Relaxed surfaces of Bi4Te3S3 (R-3m)

Miller indices refer to the conventional cell with roughly a = 4.2 Å, c = 119.4 Å. A slab's termination, or an adsorbate's site, needn't be the most stable one. Unless it was free, the lattice is the bulk crystal's, which may come from another functional.

A (0001) slab (8 Bi, 6 S and 6 Te atoms), relaxed in r2SCAN+rVV10 with the first 14 atoms held:
20
Lattice="4.1966 0 0 -2.0983 3.6344 0 0 0 51.061" pbc="T T F"
Bi 0 0 12.588
S 2.098 1.211 13.905
S 0 2.423 16.561
Bi 0 0 17.878
S 2.098 1.211 19.67
Bi 0 2.423 21.426
Te 0 0 23.236
Te 2.098 1.211 26.404
Bi 0 2.423 28.205
S 0 0 29.966
Bi 2.098 1.211 31.725
Te 0 2.423 33.527
Te 0 0 36.709
Bi 2.098 1.211 38.51
Te 0 0 7.231
Bi 2.098 1.211 9.033
S 0 2.423 10.801
S 0 2.423 40.268
Bi 0 0 42.032
Te 2.098 1.211 43.827

A (0001) slab (8 Bi, 6 S and 6 Te atoms), relaxed in r2SCAN+rVV10:
20
Lattice="4.1966 0 0 -2.0983 3.6344 0 0 0 51.5727" pbc="T T F"
S 0 0 7.23
Bi 2.098 1.211 8.547
S 0 2.423 10.339
Bi 0 0 12.095
Te 2.098 1.211 13.905
Te 0 2.423 17.073
Bi 0 0 18.874
S 2.098 1.211 20.635
Bi 0 2.423 22.394
Te 0 0 24.195
Te 2.098 1.211 27.377
Bi 0 2.423 29.179
S 0 0 30.938
Bi 2.098 1.211 32.699
Te 0 2.423 34.5
Te 0 0 37.668
Bi 2.098 1.211 39.478
S 0 2.423 41.234
Bi 0 0 43.026
S 2.098 1.211 44.343
